Relaxed structures from a DFT study of these cases:
- bis(ethylcyclopentadienyl)ruthenium adsorbed on a full inhibitor layer of acetylacetone (enol) (bound by Hacac → C5H7O2* + ½ H2; 2.7 per nm²) on bare Cu(111)
- the reaction Ru(EtCp)2 → C14H17Ru* + H* (by C-H scission; Ru(EtCp)2 = bis(ethylcyclopentadienyl)ruthenium) at a full inhibitor layer of acetylacetone (enol) (bound by Hacac → C5H7O2* + ½ H2; 2.7 per nm²) on bare Cu(111)
- bis(ethylcyclopentadienyl)ruthenium adsorbed on a full inhibitor layer of acetylacetone (enol) (bound by Hacac → C5H7O2* + ½ H2; 2.7 per nm²), less one molecule per cell, on bare Cu(111)
- the reaction Ru(EtCp)2 → C14H17Ru* + H* (by C-H scission; Ru(EtCp)2 = bis(ethylcyclopentadienyl)ruthenium) at a full inhibitor layer of acetylacetone (enol) (bound by Hacac → C5H7O2* + ½ H2; 2.7 per nm²), less one molecule per cell, on bare Cu(111)

They can include metastable forms and reference structures, such as a clean host or a free molecule. Learned potentials proposed many of the starting structures, and made any amorphous part.

A slab (C29Cu108H39O6Ru), relaxed in r2SCAN+rVV10 with the first 54 atoms held:
183
Lattice="13.0813 0 0 -6.5407 11.3288 0 0 0 27.5" pbc="T T F"
Cu 2.907 0 6
Cu 7.267 0 6
Cu 11.628 0 6
Cu 0.727 1.259 6
Cu 5.087 1.259 6
Cu 9.448 1.259 6
Cu -1.454 2.518 6
Cu 2.907 2.518 6
Cu 7.267 2.518 6
Cu 0.727 3.776 6
Cu 5.087 3.776 6
Cu 9.448 3.776 6
Cu -1.454 5.035 6
Cu 2.907 5.035 6
Cu 7.267 5.035 6
Cu -3.634 6.294 6
Cu 0.727 6.294 6
Cu 5.087 6.294 6
Cu -1.454 7.553 6
Cu 2.907 7.553 6
Cu 7.267 7.553 6
Cu -3.634 8.811 6
Cu 0.727 8.811 6
Cu 5.087 8.811 6
Cu -5.814 10.07 6
Cu -1.453 10.07 6
Cu 2.907 10.07 6
Cu 1.454 0 8.055
Cu 5.814 0 8.055
Cu 10.174 0 8.055
Cu -0.727 1.259 8.055
Cu 3.634 1.259 8.055
Cu 7.994 1.259 8.055
Cu 1.454 2.518 8.055
Cu 5.814 2.518 8.055
Cu 10.174 2.518 8.055
Cu -0.727 3.776 8.055
Cu 3.634 3.776 8.055
Cu 7.994 3.776 8.055
Cu -2.907 5.035 8.055
Cu 1.454 5.035 8.055
Cu 5.814 5.035 8.055
Cu -0.727 6.294 8.055
Cu 3.634 6.294 8.055
Cu 7.994 6.294 8.055
Cu -2.907 7.553 8.055
Cu 1.454 7.553 8.055
Cu 5.814 7.553 8.055
Cu -5.087 8.811 8.055
Cu -0.727 8.811 8.055
Cu 3.634 8.811 8.055
Cu -2.907 10.07 8.055
Cu 1.454 10.07 8.055
Cu 5.814 10.07 8.055
Cu 2.178 1.249 10.071
Cu 6.539 1.247 10.107
Cu 10.893 1.261 10.119
Cu -0.019 2.512 10.128
Cu 4.351 2.5 10.071
Cu 8.714 2.505 10.135
Cu 2.153 3.759 10.115
Cu 6.534 3.752 10.088
Cu 10.898 3.761 10.138
Cu -0.008 5.01 10.13
Cu 4.359 5.035 10.096
Cu 8.718 5.023 10.086
Cu -2.189 6.282 10.088
Cu 2.179 6.279 10.076
Cu 6.533 6.28 10.101
Cu -0.005 7.539 10.078
Cu 4.367 7.55 10.132
Cu -2.213 8.798 10.12
Cu 2.17 8.797 10.078
Cu 6.518 8.802 10.103
Cu -4.356 10.035 10.117
Cu 4.356 10.032 10.113
Cu -0.007 10.051 10.079
Cu -2.188 11.31 10.077
Cu 2.187 11.328 10.11
Cu 6.533 11.318 10.064
Cu 8.705 7.558 10.156
Cu 0.76 1.195 12.076
Cu 5.053 1.228 12.118
Cu 2.908 2.483 12.122
Cu 5.022 3.737 12.088
Cu 9.438 3.742 12.112
Cu 2.896 5.022 12.118
Cu 7.224 5.034 12.075
Cu -1.41 5.091 12.142
Cu 0.74 6.305 12.116
Cu 9.42 6.333 12.105
Cu 2.873 7.537 12.098
Cu 7.209 7.543 12.142
Cu -1.419 7.575 12.096
Cu 0.726 8.798 12.128
Cu 2.892 10.016 12.123
Cu -5.801 10.079 12.085
Cu -1.441 10.071 12.103
Cu -3.629 11.328 12.107
Cu 0.713 11.276 12.13
Cu 5.112 11.263 12.072
Cu 9.421 1.163 12.191
Cu 7.184 2.417 12.163
Cu 11.653 2.462 12.191
Cu 0.772 3.765 12.228
Cu 5.056 6.251 12.172
Cu -3.615 8.821 12.331
Cu 5.065 8.796 12.298
O 7.782 3.706 13.661
O 10.15 5.051 13.659
O 10.358 1.926 13.889
O -0.257 3.194 13.939
C 6.165 7.626 14.132
H 7.262 7.713 14.159
H 2.774 5.601 14.315
O -3.786 8.673 14.363
H -2.083 10.911 14.409
H 5.761 5.439 14.534
C 5.388 8.773 14.491
H 5.819 9.764 14.583
C 5.474 6.471 14.697
H -1.317 9.365 14.744
H 2.003 1.957 14.841
C 7.907 3.731 14.942
C 9.995 5.066 14.937
H 1.414 7.504 14.938
H 2.825 11.131 14.935
C 10.781 1.388 14.971
C -0.047 2.45 14.959
C -2.03 10.093 15.144
C 4.196 6.889 15.204
C 4.246 8.318 15.231
C 2.962 6.043 15.313
H -1.884 6.763 15.298
C -3.387 9.459 15.282
H 6.943 1.896 15.361
H 5.89 3.285 15.436
C 12.053 1.613 15.509
C 1.331 2.473 15.543
H -1.079 5.218 15.546
H 3.414 8.942 15.519
H 1.685 3.503 15.614
C 8.924 4.438 15.583
C 9.834 0.464 15.673
C 6.893 2.936 15.7
C -2.017 5.757 15.709
C 1.714 6.807 15.727
H 0.881 6.121 15.891
H 3.138 5.186 15.969
H 9.034 1.055 16.128
H -1.656 10.501 16.084
H 12.315 1.064 16.404
O 7.257 8.193 16.431
C -4.148 9.834 16.401
H 1.387 1.977 16.511
H 3.783 11.208 16.451
H 1.869 7.384 16.641
H 8.919 4.461 16.664
H 7.032 2.985 16.78
H -2.234 5.817 16.774
C 7.711 9.299 16.841
Ru 5.474 7.105 16.936
H -3.754 10.661 16.981
H 4.755 4.376 17.347
H 5.868 10.018 17.625
C 4.983 5.285 17.883
H 3.235 9.384 17.95
C 6.932 10.081 17.87
H -5.833 11.122 17.915
H 2.978 6.249 18.126
H 7.212 5.163 18.184
C 6.285 5.695 18.33
C 4.043 6.282 18.294
H 2.127 8.392 18.895
H 7.059 9.642 18.862
C 6.121 6.933 19.024
C 4.75 7.314 19.007
C 2.954 9.101 18.966
H 6.925 7.518 19.446
H 2.586 9.986 19.487
C 4.146 8.494 19.697
H 4.919 9.252 19.845
H 3.834 8.182 20.701

A slab (C29Cu108H39O6Ru), relaxed in r2SCAN+rVV10 with the first 54 atoms held:
183
Lattice="13.0813 0 0 -6.5407 11.3288 0 0 0 27.5" pbc="T T F"
Cu 2.907 0 6
Cu 7.267 0 6
Cu 11.628 0 6
Cu 0.727 1.259 6
Cu 5.087 1.259 6
Cu 9.448 1.259 6
Cu -1.454 2.518 6
Cu 2.907 2.518 6
Cu 7.267 2.518 6
Cu 0.727 3.776 6
Cu 5.087 3.776 6
Cu 9.448 3.776 6
Cu -1.454 5.035 6
Cu 2.907 5.035 6
Cu 7.267 5.035 6
Cu -3.634 6.294 6
Cu 0.727 6.294 6
Cu 5.087 6.294 6
Cu -1.454 7.553 6
Cu 2.907 7.553 6
Cu 7.267 7.553 6
Cu -3.634 8.811 6
Cu 0.727 8.811 6
Cu 5.087 8.811 6
Cu -5.814 10.07 6
Cu -1.453 10.07 6
Cu 2.907 10.07 6
Cu 1.454 0 8.055
Cu 5.814 0 8.055
Cu 10.174 0 8.055
Cu -0.727 1.259 8.055
Cu 3.634 1.259 8.055
Cu 7.994 1.259 8.055
Cu 1.454 2.518 8.055
Cu 5.814 2.518 8.055
Cu 10.174 2.518 8.055
Cu -0.727 3.776 8.055
Cu 3.634 3.776 8.055
Cu 7.994 3.776 8.055
Cu -2.907 5.035 8.055
Cu 1.454 5.035 8.055
Cu 5.814 5.035 8.055
Cu -0.727 6.294 8.055
Cu 3.634 6.294 8.055
Cu 7.994 6.294 8.055
Cu -2.907 7.553 8.055
Cu 1.454 7.553 8.055
Cu 5.814 7.553 8.055
Cu -5.087 8.811 8.055
Cu -0.727 8.811 8.055
Cu 3.634 8.811 8.055
Cu -2.907 10.07 8.055
Cu 1.454 10.07 8.055
Cu 5.814 10.07 8.055
Cu 2.179 1.257 10.067
Cu 6.541 1.25 10.109
Cu 10.89 1.264 10.123
Cu -0.019 2.517 10.127
Cu 4.356 2.501 10.079
Cu 8.713 2.501 10.137
Cu 2.157 3.764 10.12
Cu 6.536 3.757 10.102
Cu 10.895 3.761 10.138
Cu -0.003 5.013 10.126
Cu 4.357 5.02 10.082
Cu 8.706 5.016 10.094
Cu -2.189 6.278 10.078
Cu 2.188 6.277 10.087
Cu 6.545 6.293 10.135
Cu 0.009 7.536 10.074
Cu 4.349 7.536 10.084
Cu 8.71 7.553 10.146
Cu -2.2 8.805 10.125
Cu 2.172 8.794 10.083
Cu 6.53 8.787 10.097
Cu -4.362 10.043 10.1
Cu -0.027 10.045 10.118
Cu 4.343 10.054 10.073
Cu -2.178 11.299 10.101
Cu 2.18 11.324 10.113
Cu 6.528 11.324 10.06
Cu 2.885 0.02 12.077
Cu 0.75 1.199 12.076
Cu 5.056 1.238 12.12
Cu 2.912 2.491 12.126
Cu 9.439 3.738 12.114
Cu 5.027 3.758 12.111
Cu 2.912 5.025 12.144
Cu -1.383 5.075 12.133
Cu 7.194 5.054 12.131
Cu 0.771 6.298 12.125
Cu 5.044 6.275 12.134
Cu 9.438 6.306 12.086
Cu -1.389 7.538 12.061
Cu 2.906 7.528 12.142
Cu 0.749 8.784 12.134
Cu 5.045 8.782 12.108
Cu 2.897 10.01 12.126
Cu 7.24 10.08 12.07
Cu 5.098 11.245 12.074
Cu 0.71 11.278 12.138
Cu 9.416 1.152 12.198
Cu 7.183 2.424 12.174
Cu 11.652 2.448 12.192
Cu 0.785 3.764 12.228
Cu 7.208 7.548 12.227
Cu -3.627 8.803 12.206
Cu -1.431 10.068 12.233
O -2.845 5.062 13.634
O 7.898 3.682 13.658
O 10.373 1.851 13.89
O -0.295 3.188 13.912
O -2.532 9.445 13.949
O 8.079 8.157 14
H 5.685 8.626 14.637
H 4.538 0.65 14.795
C 7.764 9.091 14.814
H 1.985 2.155 14.946
C 8.025 3.728 14.94
C 10.123 5.045 14.919
C -3.051 10.142 14.895
C 10.799 1.347 14.986
C -0.09 2.529 14.99
H 3.39 10.746 14.988
C 6.356 9.152 15.321
C -4.382 10.022 15.306
H 6.88 1.998 15.371
H -0.92 5.383 15.387
H -1.917 6.827 15.356
H 6.023 10.185 15.446
H 5.994 3.501 15.489
C -2.165 11.173 15.525
C 9.931 0.31 15.628
C 12.032 1.681 15.562
C 1.267 2.661 15.606
H 1.563 3.712 15.636
C 9.075 4.394 15.573
H 8.899 0.663 15.662
C 6.958 3.033 15.719
C -1.9 5.777 15.672
H -1.186 10.735 15.732
H -4.732 10.718 16.059
H 6.315 8.659 16.3
H 3.95 0.266 16.435
H 12.289 1.199 16.497
H 10.269 0.039 16.628
H 1.323 2.22 16.601
H 6.29 6.156 16.647
H 9.073 4.415 16.654
H -2.035 5.714 16.75
H 8.578 7.568 16.657
H 7.133 3.063 16.793
H -2.442 8.497 17.364
C 6.977 6.239 17.477
C 8.192 6.989 17.482
H 4.593 9.189 17.865
H 6.919 10.528 18.094
H 2.756 7.734 18.384
C -2.562 8.674 18.435
H 3.862 6.372 18.544
H -3.345 9.426 18.555
C 6.853 5.598 18.747
C 5.238 9.19 18.73
C 8.826 6.825 18.754
H -1.623 9.083 18.811
C 6.473 9.899 18.85
H -2.154 6.64 19.007
Ru 6.864 7.761 19.037
H 6.048 4.948 19.058
C 3.143 6.991 19.083
C -2.936 7.394 19.172
H 2.306 6.364 19.393
C 7.989 5.963 19.534
C 5.003 8.476 19.948
C 7.008 9.635 20.147
H -2.957 7.573 20.251
C 3.804 7.65 20.288
H 8.193 5.639 20.544
H -5.156 10.035 20.551
H 3.072 8.286 20.801
C 6.104 8.758 20.82
H 4.102 6.887 21.014
H 6.218 8.376 21.823

A slab (C29Cu108H39O6Ru), relaxed in r2SCAN+rVV10 with the first 54 atoms held:
183
Lattice="13.0813 0 0 -6.5407 11.3288 0 0 0 27.5" pbc="T T F"
Cu 2.907 0 6
Cu 7.267 0 6
Cu 11.628 0 6
Cu 0.727 1.259 6
Cu 5.087 1.259 6
Cu 9.448 1.259 6
Cu -1.454 2.518 6
Cu 2.907 2.518 6
Cu 7.267 2.518 6
Cu 0.727 3.776 6
Cu 5.087 3.776 6
Cu 9.448 3.776 6
Cu -1.454 5.035 6
Cu 2.907 5.035 6
Cu 7.267 5.035 6
Cu -3.634 6.294 6
Cu 0.727 6.294 6
Cu 5.087 6.294 6
Cu -1.454 7.553 6
Cu 2.907 7.553 6
Cu 7.267 7.553 6
Cu -3.634 8.811 6
Cu 0.727 8.811 6
Cu 5.087 8.811 6
Cu -5.814 10.07 6
Cu -1.453 10.07 6
Cu 2.907 10.07 6
Cu 1.454 0 8.055
Cu 5.814 0 8.055
Cu 10.174 0 8.055
Cu -0.727 1.259 8.055
Cu 3.634 1.259 8.055
Cu 7.994 1.259 8.055
Cu 1.454 2.518 8.055
Cu 5.814 2.518 8.055
Cu 10.174 2.518 8.055
Cu -0.727 3.776 8.055
Cu 3.634 3.776 8.055
Cu 7.994 3.776 8.055
Cu -2.907 5.035 8.055
Cu 1.454 5.035 8.055
Cu 5.814 5.035 8.055
Cu -0.727 6.294 8.055
Cu 3.634 6.294 8.055
Cu 7.994 6.294 8.055
Cu -2.907 7.553 8.055
Cu 1.454 7.553 8.055
Cu 5.814 7.553 8.055
Cu -5.087 8.811 8.055
Cu -0.727 8.811 8.055
Cu 3.634 8.811 8.055
Cu -2.907 10.07 8.055
Cu 1.454 10.07 8.055
Cu 5.814 10.07 8.055
Cu 6.547 1.239 10.133
Cu 2.176 1.252 10.069
Cu 10.879 1.251 10.116
Cu -0.028 2.503 10.112
Cu 4.348 2.496 10.076
Cu 6.531 3.745 10.092
Cu 2.173 3.76 10.084
Cu -0.017 5.012 10.108
Cu 4.352 5.019 10.081
Cu 8.709 5.005 10.094
Cu -2.189 6.265 10.082
Cu 2.18 6.268 10.081
Cu 6.539 6.298 10.109
Cu 0 7.527 10.069
Cu 4.349 7.533 10.078
Cu 8.713 7.542 10.135
Cu -2.201 8.797 10.13
Cu 2.165 8.788 10.069
Cu 6.538 8.786 10.094
Cu -4.357 10.039 10.097
Cu -0.023 10.058 10.144
Cu 4.351 10.053 10.062
Cu -2.181 11.296 10.1
Cu 2.169 11.318 10.114
Cu 6.54 11.325 10.06
Cu 8.713 2.495 10.152
Cu 10.881 3.753 10.156
Cu 2.871 0.023 12.082
Cu 0.746 1.23 12.114
Cu 5.037 1.254 12.107
Cu 2.888 2.502 12.129
Cu 0.756 3.749 12.139
Cu 5.026 3.759 12.107
Cu 2.897 5.007 12.136
Cu 7.187 5.047 12.082
Cu 0.759 6.263 12.126
Cu 5.042 6.269 12.126
Cu 9.439 6.293 12.078
Cu -1.397 7.515 12.065
Cu 2.903 7.506 12.119
Cu 0.743 8.745 12.107
Cu 5.065 8.771 12.112
Cu 2.927 9.969 12.068
Cu 7.246 10.082 12.068
Cu 5.118 11.236 12.056
Cu 9.48 1.178 12.175
Cu -1.385 2.468 12.203
Cu 7.166 2.494 12.183
Cu 9.409 3.74 12.166
Cu -1.358 5.015 12.176
Cu 7.205 7.531 12.215
Cu -3.632 8.802 12.201
Cu -1.463 10.06 12.229
Cu 0.683 11.263 12.192
O -2.888 5.158 13.633
O 8.356 0.4 13.83
O 8.111 3.379 13.829
O 10.749 1.753 13.905
O 8.282 8.141 13.915
O -2.404 9.594 14.032
H 5.922 5.325 14.639
H -0.016 0.486 14.75
H 4.852 0.582 14.756
H 1.654 6.266 14.815
H 3.646 8.054 14.787
H 5.885 9.284 14.771
C 11.01 0.96 14.876
H 3.977 3.494 14.907
C 10.028 5.281 14.916
C -5.122 8.896 14.904
H 1.05 9.398 14.87
C -3.021 10.253 14.933
C 2.255 11.143 14.882
C 8.315 3.485 15.08
H -2.655 7.337 15.155
H -1.232 6.323 15.278
C 10.08 0.042 15.393
C 12.394 1.021 15.439
H 6.256 7.705 15.438
C 6.572 8.748 15.443
C -4.286 9.888 15.427
C 4.185 0.145 15.504
H -0.343 2.054 15.465
H 6.767 2.074 15.48
C 9.187 4.449 15.636
H 0.189 4.566 15.649
C 5.54 4.946 15.579
C -2.287 6.387 15.558
C 1.299 10.216 15.557
C 4.509 3.968 15.721
C 2.121 6.691 15.694
C 3.192 7.636 15.677
H 0.369 10.759 15.739
H 3.458 0.892 15.823
C 7.594 2.553 16.001
H -4.688 10.488 16.234
H 8.299 1.787 16.337
H 3.835 10.793 16.258
H 12.47 0.562 16.425
H 6.473 9.168 16.444
H -1.756 11.192 16.376
H 1.684 9.798 16.484
H 1.316 3.648 16.638
H -2.388 6.39 16.642
C 0.433 4.29 16.679
H 9.183 4.551 16.713
Ru 3.88 5.835 16.662
H 7.226 3.078 16.881
C 5.976 5.322 16.887
C 3.529 7.941 17.032
H -0.405 3.711 17.073
C 4.313 3.743 17.118
H 6.756 6.035 17.106
C 1.796 6.396 17.057
H 4.298 8.625 17.359
H 3.609 3.054 17.563
C 0.7 5.509 17.552
H -0.218 6.104 17.633
C 5.217 4.581 17.851
C 2.668 7.18 17.88
H 0.943 5.188 18.57
H 2.661 7.191 18.961
C 5.388 4.599 19.338
H 6.861 6.188 19.501
H 6.098 3.812 19.624
H 5.189 6.735 19.597
H 4.434 4.33 19.801
C 5.872 5.935 19.887
H 5.94 5.91 20.976

A slab (C15Cu108H21O6), relaxed in r2SCAN+rVV10 with the first 54 atoms held:
150
Lattice="13.0813 0 0 -6.5407 11.3288 0 0 0 25" pbc="T T F"
Cu 2.907 0 6
Cu 7.267 0 6
Cu 11.628 0 6
Cu 0.727 1.259 6
Cu 5.087 1.259 6
Cu 9.448 1.259 6
Cu -1.454 2.518 6
Cu 2.907 2.518 6
Cu 7.267 2.518 6
Cu 0.727 3.776 6
Cu 5.087 3.776 6
Cu 9.448 3.776 6
Cu -1.454 5.035 6
Cu 2.907 5.035 6
Cu 7.267 5.035 6
Cu -3.634 6.294 6
Cu 0.727 6.294 6
Cu 5.087 6.294 6
Cu -1.454 7.553 6
Cu 2.907 7.553 6
Cu 7.267 7.553 6
Cu -3.634 8.811 6
Cu 0.727 8.811 6
Cu 5.087 8.811 6
Cu -5.814 10.07 6
Cu -1.453 10.07 6
Cu 2.907 10.07 6
Cu 1.454 0 8.056
Cu 5.814 0 8.056
Cu 10.174 0 8.056
Cu -0.727 1.259 8.056
Cu 3.634 1.259 8.056
Cu 7.994 1.259 8.056
Cu 1.454 2.518 8.056
Cu 5.814 2.518 8.056
Cu 10.174 2.518 8.056
Cu -0.727 3.776 8.056
Cu 3.634 3.776 8.056
Cu 7.994 3.776 8.056
Cu -2.907 5.035 8.056
Cu 1.454 5.035 8.056
Cu 5.814 5.035 8.056
Cu -0.727 6.294 8.056
Cu 3.634 6.294 8.056
Cu 7.994 6.294 8.056
Cu -2.907 7.553 8.056
Cu 1.454 7.553 8.056
Cu 5.814 7.553 8.056
Cu -5.087 8.811 8.056
Cu -0.727 8.811 8.056
Cu 3.634 8.811 8.056
Cu -2.907 10.07 8.056
Cu 1.454 10.07 8.056
Cu 5.814 10.07 8.056
Cu -0.001 0 10.066
Cu 6.543 1.238 10.128
Cu 2.176 1.257 10.074
Cu 10.88 1.255 10.123
Cu -0.025 2.507 10.115
Cu 4.35 2.501 10.079
Cu 8.711 2.498 10.142
Cu 2.177 3.766 10.087
Cu 6.528 3.759 10.089
Cu 10.891 3.761 10.141
Cu -0.011 5.019 10.111
Cu 4.354 5.027 10.082
Cu 8.705 5.013 10.091
Cu -2.185 6.272 10.082
Cu 2.184 6.276 10.086
Cu 6.543 6.296 10.126
Cu 0.005 7.534 10.072
Cu 4.352 7.541 10.083
Cu 8.715 7.547 10.135
Cu -2.198 8.803 10.132
Cu 2.171 8.793 10.072
Cu 6.539 8.79 10.101
Cu -4.359 10.043 10.104
Cu 4.357 10.058 10.066
Cu -2.183 11.297 10.103
Cu 2.171 11.324 10.124
Cu -0.018 10.064 10.154
Cu 2.869 0.023 12.088
Cu 0.739 1.235 12.122
Cu 5.032 1.25 12.108
Cu 2.886 2.505 12.137
Cu 7.154 2.477 12.142
Cu 9.44 3.745 12.124
Cu 0.759 3.755 12.139
Cu 5.011 3.766 12.107
Cu 2.897 5.016 12.143
Cu 7.189 5.058 12.114
Cu -3.629 6.294 12.07
Cu 0.767 6.272 12.136
Cu 5.044 6.276 12.134
Cu -1.39 7.524 12.064
Cu 2.91 7.514 12.135
Cu 0.754 8.755 12.111
Cu 5.071 8.778 12.122
Cu 2.936 9.981 12.07
Cu 7.245 10.087 12.082
Cu 5.114 11.25 12.075
Cu 9.465 1.186 12.189
Cu -1.385 2.482 12.198
Cu -1.354 5.029 12.176
Cu 7.214 7.542 12.217
Cu -3.628 8.807 12.207
Cu -1.457 10.066 12.239
Cu 0.704 11.266 12.221
O 7.927 3.66 13.656
O -2.876 5.144 13.654
O 8.265 0.495 13.933
O 10.587 1.994 13.88
O 8.347 8.075 13.916
O -2.347 9.514 14.041
H 4.793 0.565 14.779
H 5.937 8.983 14.819
H 1.873 9.182 14.824
H -0.106 1.181 14.896
C 10.867 1.334 14.943
C 7.96 3.83 14.931
C 9.986 5.263 14.919
C -5.042 8.789 14.938
C 2.275 11.25 14.936
C -2.946 10.146 14.975
H -2.198 7.144 15.246
H 5.914 3.442 15.3
H 0.519 10.129 15.407
C 10.027 0.357 15.493
H 6.974 2.062 15.526
H -1.114 5.782 15.469
C 6.678 8.568 15.518
C -4.21 9.782 15.468
C 1.602 10.026 15.475
C -0.876 1.604 15.557
H -0.696 2.681 15.593
C 8.92 4.628 15.561
H 6.475 7.497 15.585
C -2.236 11.325 15.577
C 6.887 3.138 15.702
C -2.134 6.131 15.66
H 3.632 0.648 16.134
H -4.6 10.356 16.298
H -1.453 10.969 16.255
H 3.843 11.165 16.372
H 6.552 9.042 16.49
H 1.909 9.789 16.493
H 12.309 1.169 16.55
H 8.84 4.751 16.633
H -2.327 6.16 16.73
H 6.932 3.345 16.77
